Relaxed surfaces of VMn8Si2B9 (Cmcm)

Miller indices refer to the conventional cell with roughly a = 3.0 Å, b = 78.9 Å, c = 2.9 Å. A slab's termination, or an adsorbate's site, needn't be the most stable one. Unless it was free, the lattice is the bulk crystal's, which may come from another functional.

A (010) slab (36 B, 32 Mn, 8 Si and 4 V atoms), relaxed in r2SCAN:
80
Lattice="2.9403 0 0 0 2.9894 0 0 0 92.137" pbc="T T F"
Si 0.735 1.495 7.276
Mn 2.205 0 8.413
Si 0.735 1.495 9.732
Mn 2.205 0 11.204
B 0.735 1.495 11.814
B 2.205 1.495 12.793
Mn 0.735 0 13.399
Mn 2.205 1.495 15.025
B 0.735 0 15.595
B 2.205 0 16.543
V 0.735 1.495 17.406
B 2.205 0 18.275
B 0.735 0 19.226
Mn 2.205 1.495 19.795
Mn 0.735 0 21.415
B 2.205 1.495 21.997
B 0.735 1.495 23.041
Mn 2.205 0 23.616
Mn 0.735 1.495 25.23
B 2.205 0 25.808
B 0.735 0 26.851
Mn 2.205 1.495 27.428
Mn 0.735 0 29.043
B 2.205 1.495 29.617
B 0.735 1.495 30.661
Mn 2.205 0 31.243
Mn 0.735 1.495 32.864
B 2.205 0 33.432
B 0.735 0 34.383
V 2.205 1.495 35.253
B 0.735 0 36.114
B 2.205 0 37.063
Mn 0.735 1.495 37.633
Mn 2.205 0 39.258
B 0.735 1.495 39.856
B 2.205 1.495 40.834
Mn 0.735 0 41.46
Si 2.205 1.495 42.893
Mn 0.735 0 44.271
Si 2.205 1.495 45.38
Si 0.735 0 46.756
Mn 2.205 1.495 47.865
Si 0.735 0 49.243
Mn 2.205 1.495 50.676
B 0.735 0 51.302
B 2.205 0 52.28
Mn 0.735 1.495 52.878
Mn 2.205 0 54.503
B 0.735 1.495 55.073
B 2.205 1.495 56.022
V 0.735 0 56.883
B 2.205 1.495 57.753
B 0.735 1.495 58.705
Mn 2.205 0 59.273
Mn 0.735 1.495 60.893
B 2.205 0 61.475
B 0.735 0 62.519
Mn 2.205 1.495 63.094
Mn 0.735 0 64.709
B 2.205 1.495 65.286
B 0.735 1.495 66.329
Mn 2.205 0 66.907
Mn 0.735 1.495 68.522
B 2.205 0 69.096
B 0.735 0 70.14
Mn 2.205 1.495 70.722
Mn 0.735 0 72.343
B 2.205 1.495 72.911
B 0.735 1.495 73.863
V 2.205 0 74.731
B 0.735 1.495 75.595
B 2.205 1.495 76.543
Mn 0.735 0 77.113
Mn 2.205 1.495 78.738
B 0.735 0 79.345
B 2.205 0 80.324
Mn 0.735 1.495 80.934
Si 2.205 0 82.405
Mn 0.735 1.495 83.724
Si 2.205 0 84.861

A (010) slab (72 B, 64 Mn, 16 Si and 8 V atoms, net moment 2.4 μB), relaxed in r2SCAN with the first 144 atoms held:
160
Lattice="4.193 0 0 0.0695 4.1925 0 0 0 93.5134" pbc="T T F"
Mn 3.678 0.524 12.254
Mn 1.616 2.62 12.254
Si 1.581 0.524 13.632
Si 3.712 2.62 13.632
Mn 3.678 0.524 15.065
Mn 1.616 2.62 15.065
B 1.581 0.524 15.691
B 3.712 2.62 15.691
B 0.55 1.572 16.669
B 2.681 3.668 16.669
Mn 2.647 1.572 17.266
Mn 0.585 3.668 17.266
Mn 0.55 1.572 18.892
Mn 2.681 3.668 18.892
B 2.647 1.572 19.462
B 0.585 3.668 19.462
B 3.678 0.524 20.41
B 1.616 2.62 20.41
V 1.581 0.524 21.272
V 3.712 2.62 21.272
B 3.678 0.524 22.142
B 1.616 2.62 22.142
B 2.647 1.572 23.094
B 0.585 3.668 23.094
Mn 0.55 1.572 23.662
Mn 2.681 3.668 23.662
Mn 2.647 1.572 25.282
Mn 0.585 3.668 25.282
B 0.55 1.572 25.864
B 2.681 3.668 25.864
B 1.581 0.524 26.907
B 3.712 2.62 26.907
Mn 3.678 0.524 27.482
Mn 1.616 2.62 27.482
Mn 1.581 0.524 29.096
Mn 3.712 2.62 29.096
B 3.678 0.524 29.673
B 1.616 2.62 29.673
B 2.647 1.572 30.716
B 0.585 3.668 30.716
Mn 0.55 1.572 31.292
Mn 2.681 3.668 31.292
Mn 2.647 1.572 32.907
Mn 0.585 3.668 32.907
B 0.55 1.572 33.481
B 2.681 3.668 33.481
B 1.581 0.524 34.525
B 3.712 2.62 34.525
Mn 3.678 0.524 35.106
Mn 1.616 2.62 35.106
Mn 1.581 0.524 36.727
Mn 3.712 2.62 36.727
B 3.678 0.524 37.295
B 1.616 2.62 37.295
B 2.647 1.572 38.247
B 0.585 3.668 38.247
V 0.55 1.572 39.117
V 2.681 3.668 39.117
B 2.647 1.572 39.978
B 0.585 3.668 39.978
B 3.678 0.524 40.927
B 1.616 2.62 40.927
Mn 1.581 0.524 41.497
Mn 3.712 2.62 41.497
Mn 3.678 0.524 43.122
Mn 1.616 2.62 43.122
B 1.581 0.524 43.719
B 3.712 2.62 43.719
B 0.55 1.572 44.698
B 2.681 3.668 44.698
Mn 2.647 1.572 45.324
Mn 0.585 3.668 45.324
Si 0.55 1.572 46.757
Si 2.681 3.668 46.757
Mn 2.647 1.572 48.135
Mn 0.585 3.668 48.135
Si 0.55 1.572 49.244
Si 2.681 3.668 49.244
Si 2.647 1.572 50.621
Si 0.585 3.668 50.621
Mn 0.55 1.572 51.73
Mn 2.681 3.668 51.73
Si 2.647 1.572 53.108
Si 0.585 3.668 53.108
Mn 0.55 1.572 54.541
Mn 2.681 3.668 54.541
B 2.647 1.572 55.167
B 0.585 3.668 55.167
B 3.678 0.524 56.146
B 1.616 2.62 56.146
Mn 1.581 0.524 56.743
Mn 3.712 2.62 56.743
Mn 3.678 0.524 58.369
Mn 1.616 2.62 58.369
B 1.581 0.524 58.939
B 3.712 2.62 58.939
B 0.55 1.572 59.887
B 2.681 3.668 59.887
V 2.647 1.572 60.749
V 0.585 3.668 60.749
B 0.55 1.572 61.618
B 2.681 3.668 61.618
B 1.581 0.524 62.57
B 3.712 2.62 62.57
Mn 3.678 0.524 63.138
Mn 1.616 2.62 63.138
Mn 1.581 0.524 64.759
Mn 3.712 2.62 64.759
B 3.678 0.524 65.34
B 1.616 2.62 65.34
B 2.647 1.572 66.384
B 0.585 3.668 66.384
Mn 0.55 1.572 66.958
Mn 2.681 3.668 66.958
Mn 2.647 1.572 68.573
Mn 0.585 3.668 68.573
B 0.55 1.572 69.149
B 2.681 3.668 69.149
B 1.581 0.524 70.192
B 3.712 2.62 70.192
Mn 3.678 0.524 70.769
Mn 1.616 2.62 70.769
Mn 1.581 0.524 72.384
Mn 3.712 2.62 72.384
B 3.678 0.524 72.958
B 1.616 2.62 72.958
B 2.647 1.572 74.001
B 0.585 3.668 74.001
Mn 0.55 1.572 74.583
Mn 2.681 3.668 74.583
Mn 2.647 1.572 76.203
Mn 0.585 3.668 76.203
B 0.55 1.572 76.772
B 2.681 3.668 76.772
B 1.581 0.524 77.724
B 3.712 2.62 77.724
V 3.678 0.524 78.593
V 1.616 2.62 78.593
B 1.581 0.524 79.455
B 3.712 2.62 79.455
B 0.55 1.572 80.403
B 2.681 3.668 80.403
Mn 2.647 1.572 80.973
Mn 0.585 3.668 80.973
Si 3.678 0.524 7.499
Mn 1.581 0.524 8.696
Mn 3.712 2.62 8.696
Si 1.616 2.62 9.642
Si 3.678 0.524 9.82
Si 1.581 0.524 11.118
Si 3.712 2.62 11.118
Mn 0.548 1.57 82.602
Mn 2.684 3.671 82.602
B 2.654 1.565 83.182
B 0.578 3.676 83.182
B 1.616 2.62 84.13
B 3.678 0.524 84.199
Mn 1.581 0.524 84.869
Mn 3.712 2.62 84.869
Si 1.616 2.62 86.216
